Relaxed structures from a DFT study of gaseous Nb(SH)3; name: tris(sulfanyl)niobium

They can include metastable forms and fragments. An ion may have rearranged or come apart. Learned potentials proposed many of the starting structures.

The neutral form of Nb(SH)3 (3 H, 1 Nb and 3 S atoms, triplet), relaxed in ωB97X-D3(BJ):
7
pbc="F F F"
Nb -0.005 -0.362 -0.314
S -1.23 1.541 0.288
H -0.48 1.998 1.305
S -0.178 -2.141 1.197
H -1.522 -2.052 1.238
S 2.006 0.09 -1.421
H 1.407 0.925 -2.294

The cation of Nb(SH)3 (3 H, 1 Nb and 3 S atoms, charge +1, doublet), relaxed in ωB97X-D3(BJ):
7
pbc="F F F"
Nb -0.183 -0.199 -0.36
S -0.814 1.943 0.092
H -1.285 1.691 1.329
S -0.082 -1.492 1.496
H -0.979 -2.382 1.001
S 1.859 -0.272 -1.354
H 1.483 0.71 -2.204

The anion of Nb(SH)3 (3 H, 1 Nb and 3 S atoms, charge -1, doublet), relaxed in ωB97X-D3(BJ):
7
pbc="F F F"
Nb 0.483 -0.032 -0.418
S -0.842 1.795 0.422
H -0.434 1.809 1.703
S -0.147 -2.146 0.578
H -1.459 -1.894 0.441
S 2.601 0.367 -0.673
H -0.204 0.101 -2.053
